Relaxed structures: Mg3LaRh8

One point defect at a time was put into Mg3LaRh8: Rh vacancy (site 2 of 4); Mg-on-Rh antisite (site 2 of 4); Mg-on-Rh antisite (site 4 of 4). The perfect cell has 36 atoms. Its lattice was held, and the atoms relaxed.

Mg3LaRh8 (Cm), relaxed in r2SCAN:
{"group": "Cm", "cell": {"a": 9.014, "b": 5.204, "c": 9.07, "beta": 109.35}, "sites": [["La", "2a", 0.1215, 0.5, 0.8645], ["Mg", "2a", 0.0089, 0, 0.0268], ["Mg", "2a", 0.1252, 0, 0.3756], ["Mg", "2a", 0.4917, 0, 0.475], ["Rh", "2a", 0.057, 0, 0.6703], ["Rh", "2a", 0.0602, 0.5, 0.1848], ["Rh", "2a", 0.3092, 0.5, 0.4266], ["Rh", "2a", 0.31, 0, 0.9292], ["Rh", "4b", 0.3059, 0.249, 0.6694], ["Rh", "4b", 0.3124, 0.2475, 0.1847]]}

Mg3LaRh8 (Cm), relaxed in PBEsol:
{"group": "Cm", "cell": {"a": 8.973, "b": 5.181, "c": 9.002, "beta": 109.41}, "sites": [["La", "2a", 0.3782, 0, 0.1347], ["Mg", "2a", 0.0075, 0.5, 0.5226], ["Mg", "2a", 0.3756, 0.5, 0.6267], ["Mg", "2a", 0.4934, 0.5, 0.9801], ["Rh", "2a", 0.1898, 0.5, 0.0703], ["Rh", "2a", 0.1904, 0, 0.5725], ["Rh", "2a", 0.4398, 0, 0.8154], ["Rh", "2a", 0.4423, 0.5, 0.328], ["Rh", "4b", 0.1879, 0.2523, 0.8156], ["Rh", "4b", 0.1935, 0.251, 0.3288]]}

A neutral Rh vacancy (site 2 of 4) in Mg3LaRh8 (Cm), 36-atom cell, relaxed in r2SCAN (doubtful: the result may have an error that comes from the set-up or the analysis):
35
Lattice="-7.8066 4.5071 0 7.8066 4.5071 0 -2.6022 -1.5024 -8.5578" pbc="T T T"
Rh -0.001 -0.001 -7.957
Rh 2.704 4.361 -7.954
Rh -2.678 4.668 -7.954
La -2.595 1.514 -7.404
La 2.58 1.489 -7.371
La 0.014 6.01 -7.404
Rh -5.203 1.478 -5.756
Rh -3.912 3.733 -5.776
Rh -1.322 3.77 -5.756
Rh 1.276 3.76 -5.776
Rh -1.344 -0.776 -5.733
Rh -0.024 1.477 -5.674
Rh -6.54 3.748 -5.674
Rh 3.917 3.735 -5.605
Rh -2.614 6.032 -5.605
Mg -2.615 1.526 -4.075
Mg 2.589 1.495 -4.061
Mg 0.014 5.986 -4.075
Rh -5.192 3.002 -3.651
Rh 0.004 3.017 -3.651
Mg -0.001 -0.001 -3.209
Mg -2.6 4.485 -3.209
Mg 2.584 4.52 -3.209
Rh 5.219 4.482 -1.661
Rh -1.316 6.786 -1.661
Rh -1.309 2.267 -1.585
Rh 1.327 2.254 -1.604
Rh 3.93 2.269 -1.592
Rh -5.191 4.529 -1.604
Rh 1.309 6.747 -1.585
Rh -3.867 2.243 -1.543
Rh 0.009 4.544 -1.543
Mg 0.003 0.002 -0.262
Mg -2.592 4.524 -0.247
Mg 2.622 4.507 -0.247

A neutral Rh vacancy (site 2 of 4) in Mg3LaRh8 (Cm), 36-atom cell, relaxed in PBEsol (doubtful: the result may have an error that comes from the set-up or the analysis):
35
Lattice="-7.7711 4.4867 0 7.7711 4.4867 0 -2.5904 -1.4956 -8.491" pbc="T T T"
Rh -0.011 -0.006 -7.896
Rh 2.684 4.345 -7.897
Rh -2.667 4.639 -7.897
La -2.586 1.507 -7.351
La 0.013 5.98 -7.351
La 2.565 1.481 -7.329
Rh -1.327 -0.766 -5.683
Rh -5.176 1.479 -5.74
Rh -0.018 1.477 -5.658
Rh -6.501 3.732 -5.658
Rh -3.887 3.729 -5.724
Rh 1.286 3.743 -5.724
Rh -1.307 3.752 -5.74
Rh 3.904 3.72 -5.598
Rh -2.597 6.007 -5.598
Mg -2.598 1.521 -4.062
Mg 2.578 1.489 -4.052
Mg 0.018 5.963 -4.062
Rh -5.169 2.983 -3.631
Rh -0.001 3.006 -3.631
Mg 0.006 0.004 -3.166
Mg -2.586 4.467 -3.163
Mg 2.575 4.5 -3.163
Rh 1.316 2.244 -1.589
Rh -1.305 2.25 -1.569
Rh 3.905 2.254 -1.571
Rh -5.17 4.504 -1.589
Rh 5.192 4.459 -1.645
Rh 1.296 6.718 -1.569
Rh -1.313 6.753 -1.645
Rh -3.859 2.228 -1.527
Rh 0 4.517 -1.527
Mg 0.005 0.003 -0.2
Mg -2.586 4.492 -0.181
Mg 2.597 4.488 -0.181

A neutral Mg-on-Rh antisite (site 2 of 4) in Mg3LaRh8 (Cm), 36-atom cell, relaxed in r2SCAN (doubtful: the result may have an error that comes from the set-up or the analysis):
36
Lattice="-7.8066 4.5071 0 7.8066 4.5071 0 -2.6022 -1.5024 -8.5578" pbc="T T T"
Rh 0.016 0.009 -7.96
Rh -2.62 4.523 -7.958
Rh 2.607 4.484 -7.958
La -2.601 1.5 -7.399
La 2.6 1.501 -7.37
La -0.001 6.012 -7.399
Rh -1.31 -0.756 -5.821
Rh -5.241 1.502 -5.762
Rh -1.32 3.725 -5.762
Rh 3.893 3.751 -5.766
Rh -2.612 6.003 -5.766
Rh 0.028 1.495 -5.711
Rh -3.895 3.725 -5.731
Rh -6.497 3.784 -5.711
Rh 1.279 3.778 -5.731
Mg 2.536 1.464 -4.063
Mg -2.608 1.598 -4.074
Mg 0.08 5.956 -4.074
Rh -5.203 3.006 -3.651
Rh 0.002 3.006 -3.651
Mg 5.213 3.009 -3.675
Mg 0.049 0.028 -3.196
Mg -2.594 4.451 -3.19
Mg 2.558 4.542 -3.19
Rh 1.295 2.224 -1.583
Rh -3.88 2.274 -1.558
Rh -1.317 2.275 -1.575
Rh -5.233 4.517 -1.583
Rh 0.029 4.517 -1.558
Rh 5.21 4.514 -1.566
Rh 1.312 6.736 -1.575
Rh -1.292 6.762 -1.566
Rh 3.906 2.255 -1.542
Mg 0.001 0 -0.241
Mg -2.601 4.505 -0.21
Mg 2.601 4.51 -0.21

A neutral Mg-on-Rh antisite (site 2 of 4) in Mg3LaRh8 (Cm), 36-atom cell, relaxed in PBEsol (doubtful: the result may have an error that comes from the set-up or the analysis):
36
Lattice="-7.7711 4.4867 0 7.7711 4.4867 0 -2.5904 -1.4956 -8.491" pbc="T T T"
Rh 0.014 0.008 -7.902
Rh -2.606 4.5 -7.9
Rh 2.594 4.467 -7.9
La -2.589 1.496 -7.349
La 2.586 1.493 -7.322
La 0.001 5.983 -7.349
Rh -1.303 -0.752 -5.79
Rh -5.21 1.494 -5.727
Rh 0.023 1.489 -5.684
Rh -3.878 3.715 -5.702
Rh -1.311 3.714 -5.727
Rh 3.878 3.734 -5.748
Rh -6.47 3.763 -5.684
Rh 1.278 3.758 -5.702
Rh -2.598 5.978 -5.748
Mg 2.521 1.455 -4.054
Mg -2.595 1.591 -4.064
Mg 0.08 5.93 -4.064
Mg 5.188 2.995 -3.653
Rh -5.179 2.993 -3.631
Rh 0.003 2.991 -3.631
Mg 0.052 0.03 -3.147
Mg -2.584 4.427 -3.142
Mg 2.542 4.522 -3.142
Rh 1.29 2.217 -1.568
Rh -1.309 2.261 -1.561
Rh -5.206 4.495 -1.568
Rh 1.304 6.709 -1.561
Rh 3.889 2.245 -1.524
Rh -3.866 2.26 -1.546
Rh 0.024 4.495 -1.546
Rh 5.186 4.491 -1.542
Rh -1.289 6.732 -1.542
Mg 0.003 0.002 -0.179
Mg -2.589 4.482 -0.15
Mg 2.587 4.49 -0.15

A neutral Mg-on-Rh antisite (site 4 of 4) in Mg3LaRh8 (Cm), 36-atom cell, relaxed in r2SCAN (doubtful: the result may have an error that comes from the set-up or the analysis):
36
Lattice="-7.8066 4.5071 0 7.8066 4.5071 0 -2.6022 -1.5024 -8.5578" pbc="T T T"
Rh -0.029 0.012 -7.974
Rh -2.603 4.513 -7.957
Rh 2.608 4.506 -7.956
La -2.635 1.432 -7.436
La 2.576 1.527 -7.419
La 0.027 6.073 -7.433
Rh -3.915 3.778 -5.77
Rh -2.633 6.004 -5.753
Rh -5.191 1.495 -5.728
Rh 0.008 1.489 -5.727
Rh -9.096 3.748 -5.722
Rh 3.876 3.719 -5.707
Rh -6.488 3.793 -5.734
Mg -1.318 3.761 -5.714
Rh 1.308 3.757 -5.724
Mg -5.158 5.992 -4.057
Mg -2.643 1.424 -4.034
Mg 0.047 6.077 -4.038
Rh -5.206 3.003 -3.651
Rh 0.039 2.971 -3.665
Rh -2.557 7.507 -3.636
Mg 0.007 0.011 -3.209
Mg 2.599 4.499 -3.209
Mg -2.652 4.533 -3.118
Rh -3.89 2.248 -1.577
Rh 1.315 2.247 -1.623
Rh -1.32 2.259 -1.574
Rh 3.896 2.252 -1.569
Rh -5.195 4.521 -1.583
Rh -0.008 4.52 -1.591
Rh 5.192 4.518 -1.572
Rh -1.284 6.749 -1.567
Rh 1.298 6.75 -1.593
Mg -7.811 4.485 -0.262
Mg 2.579 4.516 -0.264
Mg -2.582 4.525 -0.19

A neutral Mg-on-Rh antisite (site 4 of 4) in Mg3LaRh8 (Cm), 36-atom cell, relaxed in PBEsol (doubtful: the result may have an error that comes from the set-up or the analysis):
36
Lattice="-7.7711 4.4867 0 7.7711 4.4867 0 -2.5904 -1.4956 -8.491" pbc="T T T"
Rh -0.024 0.008 -7.911
Rh -2.594 4.494 -7.901
Rh 2.603 4.487 -7.899
La -2.619 1.436 -7.385
La 2.56 1.52 -7.367
La 0.025 6.038 -7.38
Rh -5.172 1.492 -5.703
Rh 0.008 1.48 -5.69
Rh -9.061 3.732 -5.697
Mg -1.316 3.746 -5.671
Rh 1.304 3.739 -5.696
Rh 3.859 3.708 -5.682
Rh -6.466 3.774 -5.699
Rh -3.91 3.768 -5.747
Rh -2.633 5.984 -5.734
Mg -2.631 1.41 -4.02
Mg -5.14 5.963 -4.045
Mg 0.052 6.058 -4.021
Rh -5.174 2.989 -3.63
Rh 0.052 2.956 -3.639
Rh -2.548 7.466 -3.617
Mg 0.006 0.011 -3.158
Mg 2.587 4.477 -3.174
Mg -2.641 4.513 -3.07
Rh -3.872 2.236 -1.563
Rh 1.311 2.236 -1.6
Rh 3.88 2.241 -1.556
Rh -1.31 2.25 -1.562
Rh -5.175 4.497 -1.563
Rh -0.006 4.498 -1.577
Rh 5.173 4.495 -1.562
Rh 1.296 6.72 -1.577
Rh -1.279 6.719 -1.549
Mg -7.777 4.465 -0.193
Mg 2.578 4.492 -0.227
Mg -2.573 4.503 -0.133
